Relaxed structures from a DFT study of SiF2 adsorbed on Si-terminated IrSi(011) (axes b < a < c)

They can include metastable forms and reference structures, such as a clean host or a free molecule. Learned potentials proposed many of the starting structures, and made any amorphous part.

A slab (F2Ir48Si49), relaxed in rev-vdW-DF2 with the first 48 atoms held:
99
Lattice="13.176 0 0 -5.5698 11.9409 0 0 0 22.5" pbc="T T F"
Si 6.923 2.416 6
Si -0.296 2.818 6
Si 2.237 5.401 6
Si 8.194 5.803 6
Si -2.449 8.386 6
Si 3.507 8.788 6
Si 6.04 11.371 6
Si -1.179 11.774 6
Ir 0.398 0.6 6.788
Ir 4.62 2.107 6.788
Ir 8.888 3.585 6.788
Ir -0.066 5.092 6.788
Ir 4.201 6.571 6.788
Ir 8.423 8.078 6.788
Ir -0.485 9.556 6.788
Ir 3.737 11.063 6.788
Ir 6.696 0.194 7.05
Ir 10.963 1.672 7.05
Ir 2.009 3.179 7.05
Ir 6.277 4.657 7.05
Ir -2.677 6.164 7.05
Ir 1.59 7.643 7.05
Ir 5.812 9.15 7.05
Ir -3.096 10.628 7.05
Si 2.703 0.961 7.837
Si 8.66 1.364 7.837
Si 11.193 3.947 7.837
Si 3.973 4.349 7.837
Si 6.506 6.932 7.837
Si -0.713 7.334 7.837
Si 1.82 9.917 7.837
Si 7.777 10.319 7.837
Si 12.434 0.724 8.916
Si 5.215 1.126 8.916
Si 7.747 3.709 8.916
Si 0.528 4.111 8.916
Si 3.061 6.694 8.916
Si 9.018 7.096 8.916
Si -1.625 9.68 8.916
Si 4.331 10.082 8.916
Ir 10.131 0.415 9.704
Ir 1.222 1.894 9.704
Ir 5.444 3.401 9.704
Ir 9.712 4.879 9.704
Ir 0.758 6.386 9.704
Ir 5.025 7.864 9.704
Ir -3.929 9.371 9.704
Ir 0.339 10.849 9.704
Ir 7.524 1.511 9.905
Ir -1.376 2.979 9.912
Ir 2.835 4.49 9.914
Ir 7.109 5.955 9.904
Ir -1.842 7.48 9.917
Ir -2.258 11.925 9.915
Ir 2.438 8.977 9.954
Ir 6.639 10.442 9.969
Si 3.511 2.273 10.738
Si 9.503 2.66 10.742
Si -1.174 5.262 10.74
Si 4.818 5.637 10.727
Si 7.338 8.224 10.723
Si 2.63 11.251 10.711
Si -4.538 11.606 10.745
Si 0.143 8.611 10.765
Si 0.11 2.139 11.88
Si 6.141 2.475 11.876
Si 8.6 5.146 11.879
Si 1.444 5.496 11.882
Si 3.914 8.127 11.871
Si -3.232 8.485 11.879
Si -0.771 11.079 11.882
Si 5.254 11.443 11.875
Ir 6.877 0.249 12.542
Ir 10.973 1.848 12.578
Ir 2.164 3.271 12.585
Ir 6.298 4.814 12.568
Ir -2.53 6.269 12.586
Ir 1.616 7.813 12.633
Ir -3.066 10.811 12.619
Ir 4.204 1.332 12.787
Ir 8.373 2.89 12.805
Ir -0.495 4.328 12.796
Ir 3.695 5.858 12.785
Ir 7.987 7.344 12.808
Ir -0.998 8.846 12.825
Ir 5.909 9.256 12.841
Ir 7.494 11.832 12.784
Ir 3.292 10.293 13.005
Si 9.089 0.683 13.408
Si 1.858 1.063 13.414
Si 4.417 3.613 13.405
Si 10.352 4.051 13.409
Si -0.274 6.604 13.429
Si 5.678 6.962 13.401
Si 8.254 9.609 13.445
Si 0.957 10.001 13.471
Si 4.728 9.755 14.779
F 4.319 8.6 15.823
F 5.247 10.921 15.757

A slab (F2Ir48Si49), relaxed in rev-vdW-DF2 with the first 48 atoms held:
99
Lattice="13.176 0 0 -5.5698 11.9409 0 0 0 22.5" pbc="T T F"
Si 6.923 2.416 6
Si -0.296 2.818 6
Si 2.237 5.401 6
Si 8.194 5.803 6
Si -2.449 8.386 6
Si 3.507 8.788 6
Si 6.04 11.371 6
Si -1.179 11.774 6
Ir 0.398 0.6 6.788
Ir 4.62 2.107 6.788
Ir 8.888 3.585 6.788
Ir -0.066 5.092 6.788
Ir 4.201 6.571 6.788
Ir 8.423 8.078 6.788
Ir -0.485 9.556 6.788
Ir 3.737 11.063 6.788
Ir 6.696 0.194 7.05
Ir 10.963 1.672 7.05
Ir 2.009 3.179 7.05
Ir 6.277 4.657 7.05
Ir -2.677 6.164 7.05
Ir 1.59 7.643 7.05
Ir 5.812 9.15 7.05
Ir -3.096 10.628 7.05
Si 2.703 0.961 7.837
Si 8.66 1.364 7.837
Si 11.193 3.947 7.837
Si 3.973 4.349 7.837
Si 6.506 6.932 7.837
Si -0.713 7.334 7.837
Si 1.82 9.917 7.837
Si 7.777 10.319 7.837
Si 12.434 0.724 8.916
Si 5.215 1.126 8.916
Si 7.747 3.709 8.916
Si 0.528 4.111 8.916
Si 3.061 6.694 8.916
Si 9.018 7.096 8.916
Si -1.625 9.68 8.916
Si 4.331 10.082 8.916
Ir 10.131 0.415 9.704
Ir 1.222 1.894 9.704
Ir 5.444 3.401 9.704
Ir 9.712 4.879 9.704
Ir 0.758 6.386 9.704
Ir 5.025 7.864 9.704
Ir -3.929 9.371 9.704
Ir 0.339 10.849 9.704
Ir 7.527 1.508 9.917
Ir -1.38 2.974 9.913
Ir 2.84 4.487 9.91
Ir 7.119 5.966 9.917
Ir 2.428 8.943 9.902
Ir 6.647 10.466 9.915
Ir -2.261 11.93 9.913
Ir -1.836 7.478 9.978
Si 3.514 2.27 10.745
Si 9.51 2.658 10.749
Si -1.164 5.245 10.73
Si 4.822 5.639 10.745
Si 7.309 8.248 10.735
Si 0.146 8.63 10.741
Si 2.632 11.227 10.742
Si -4.55 11.615 10.757
Si 1.485 5.485 11.844
Si -3.226 8.502 11.845
Si 0.115 2.166 11.881
Si 6.142 2.516 11.882
Si 8.632 5.161 11.89
Si 3.921 8.13 11.871
Si -0.78 11.081 11.911
Si 5.261 11.481 11.888
Ir 6.839 0.287 12.581
Ir 10.989 1.879 12.615
Ir 2.164 3.292 12.593
Ir 6.306 4.859 12.595
Ir 1.61 7.866 12.556
Ir 5.959 9.262 12.588
Ir -3.071 10.826 12.626
Ir 4.205 1.364 12.806
Ir 8.379 2.899 12.801
Ir -0.502 4.368 12.811
Ir 3.693 5.884 12.804
Ir -2.578 6.316 12.832
Ir 7.992 7.353 12.804
Ir 3.313 10.319 12.811
Ir 7.496 11.866 12.818
Ir -1.02 8.82 12.997
Si 9.097 0.662 13.405
Si 1.869 1.084 13.424
Si 4.425 3.646 13.412
Si -0.142 6.588 13.402
Si 5.663 7.05 13.417
Si 8.198 9.635 13.389
Si 10.344 4.048 13.468
Si 0.982 10.029 13.46
Si -2.343 7.749 14.704
F -3.53 8.479 15.527
F -1.519 7.112 15.947
